Relaxed structures: P63/mmc InGaO3(0001) on P-3m1 HfSe2(0001)

4 cells of InGaO3(0001) on 3 of HfSe2(0001), with [2-1-10] along [1-100]; the film is strained by −2.1% and −2.1% in the plane and +2.0% along its normal. The learned potential PET-MAD placed the film on the substrate, for up to three pairs of terminations. DFT then relaxed up to 6 Å on each side of the interface, with the rest of the substrate held and the rest of the film rigid, and the same atoms of each slab alone.

The interface (12 Ga, 12 Hf, 12 In, 36 O and 24 Se atoms), relaxed in r2SCAN+rVV10:
96
Lattice="0 6.5034 0 -5.6322 -3.2517 0 0 0 57.6" pbc="T T F"
Se -3.757 -2.169 6.985
Se -1.88 1.083 6.985
Se -0.003 4.334 6.985
Hf -3.759 -0.006 8.539
Hf -1.881 3.245 8.539
Hf -0.004 6.497 8.539
Se -1.879 -1.082 10.09
Se -3.756 2.17 10.09
Se -0.002 2.17 10.09
Se -3.755 -2.168 13.196
Se -1.877 1.084 13.196
Se 0 4.336 13.196
Hf -3.755 0 14.752
Hf 0 0 14.752
Hf -1.877 3.252 14.752
Se -1.877 -1.084 16.307
Se -3.755 2.168 16.307
Se 0 2.168 16.307
Se -3.755 -2.168 19.387
Se -1.877 1.084 19.387
Se 0 4.336 19.387
Hf -3.755 0 20.942
Hf 0 0 20.942
Hf -1.877 3.252 20.942
Se -1.877 -1.084 22.497
Se -3.755 2.168 22.497
Se 0 2.168 22.497
Se -3.771 -2.09 25.593
Se -1.892 1.167 25.591
Se -0.012 4.414 25.592
Hf -3.771 0.079 27.15
Hf -0.014 0.08 27.15
Hf -1.891 3.328 27.149
Se -1.892 -1.001 28.676
Se -3.765 2.247 28.716
Se -0.016 2.247 28.719
O -1.847 0.7 31.346
O -1.851 3.949 31.354
Ga -1.82 -0.927 32.122
Ga -1.815 2.321 32.12
O -0.466 -0.183 33.549
O -3.015 -1.444 33.64
O -3.014 1.804 33.639
O -0.462 3.07 33.55
In -5.001 -1.659 34.554
In -5.001 1.593 34.553
In -2.195 0.091 34.9
In -2.194 3.342 34.896
O -4.14 0.043 35.769
O -4.139 3.295 35.767
O -1.198 1.672 35.853
O -1.199 4.923 35.852
O -5.017 -1.58 37.786
Ga -4.078 0.046 37.787
O -2.201 0.046 37.786
O -5.017 1.672 37.786
Ga -1.262 1.672 37.787
Ga -4.078 3.298 37.787
O -2.201 3.298 37.786
Ga -1.262 4.924 37.787
O -4.078 0.046 39.763
O -1.262 1.671 39.763
O -4.078 3.297 39.763
O -1.262 4.923 39.763
In -5.016 -1.581 40.853
In -2.2 0.045 40.853
In -5.016 1.671 40.853
In -2.2 3.297 40.853
O -3.139 -1.581 41.943
O -0.323 0.045 41.943
O -3.139 1.671 41.943
O -0.323 3.297 41.943
O -5.017 -1.581 43.919
Ga -3.14 -1.58 43.92
O -2.201 0.045 43.919
Ga -0.324 0.046 43.92
O -5.017 1.671 43.919
Ga -3.14 1.671 43.92
O -2.201 3.297 43.919
Ga -0.324 3.297 43.92
O -3.139 -1.582 45.936
O -0.326 0.044 45.851
O -3.139 1.67 45.936
O -0.326 3.296 45.851
In -5.046 -1.582 46.885
In -5.046 1.67 46.885
In -2.159 0.045 47.076
In -2.159 3.296 47.076
O -4.137 0.046 48.116
O -1.196 1.671 48.056
O -4.137 3.297 48.116
O -1.196 4.923 48.056
Ga -4.646 0.048 49.87
Ga -4.646 3.3 49.87
O -4.73 -1.578 50.609
O -4.73 1.674 50.609

The strained slab of P63/mmc InGaO3(0001) alone (12 Ga, 12 In and 36 O atoms), relaxed in r2SCAN+rVV10:
60
Lattice="0 6.5034 0 -5.6322 -3.2517 0 0 0 33.6" pbc="T T F"
O -2.451 0.054 7.071
O -2.451 3.306 7.071
Ga -2.524 1.68 7.806
Ga -2.524 4.932 7.806
O -3.093 -1.571 9.54
O -3.093 1.681 9.54
O -0.407 0.055 9.588
O -0.407 3.307 9.588
In -5.07 -1.571 10.574
In -5.07 1.681 10.574
In -2.186 0.055 10.776
In -2.186 3.307 10.776
O -4.094 0.055 11.718
O -4.094 3.307 11.718
O -1.267 1.681 11.804
O -1.267 4.933 11.804
O -5.022 -1.57 13.736
Ga -4.084 0.056 13.737
O -2.206 0.056 13.736
O -5.022 1.682 13.736
Ga -1.268 1.681 13.737
Ga -4.084 3.307 13.737
O -2.206 3.307 13.736
Ga -1.268 4.933 13.737
O -4.084 0.055 15.712
O -1.268 1.681 15.712
O -4.084 3.307 15.712
O -1.268 4.933 15.712
In -5.022 -1.571 16.803
In -2.206 0.055 16.803
In -5.022 1.681 16.803
In -2.206 3.307 16.803
O -3.145 -1.571 17.892
O -0.329 0.055 17.892
O -3.145 1.68 17.892
O -0.329 3.306 17.892
O -5.022 -1.571 19.868
Ga -3.145 -1.571 19.869
O -2.206 0.055 19.868
Ga -0.329 0.055 19.869
O -5.022 1.681 19.868
Ga -3.145 1.681 19.869
O -2.206 3.307 19.868
Ga -0.329 3.307 19.869
O -0.332 0.054 21.8
O -0.332 3.306 21.8
O -3.144 -1.572 21.886
O -3.144 1.679 21.886
In -5.051 -1.572 22.835
In -5.051 1.68 22.835
In -2.164 0.054 23.026
In -2.164 3.306 23.026
O -1.201 1.681 24.006
O -1.201 4.932 24.006
O -4.143 0.055 24.065
O -4.143 3.307 24.065
Ga -4.652 0.058 25.819
Ga -4.652 3.309 25.819
O -4.736 -1.568 26.559
O -4.736 1.684 26.559
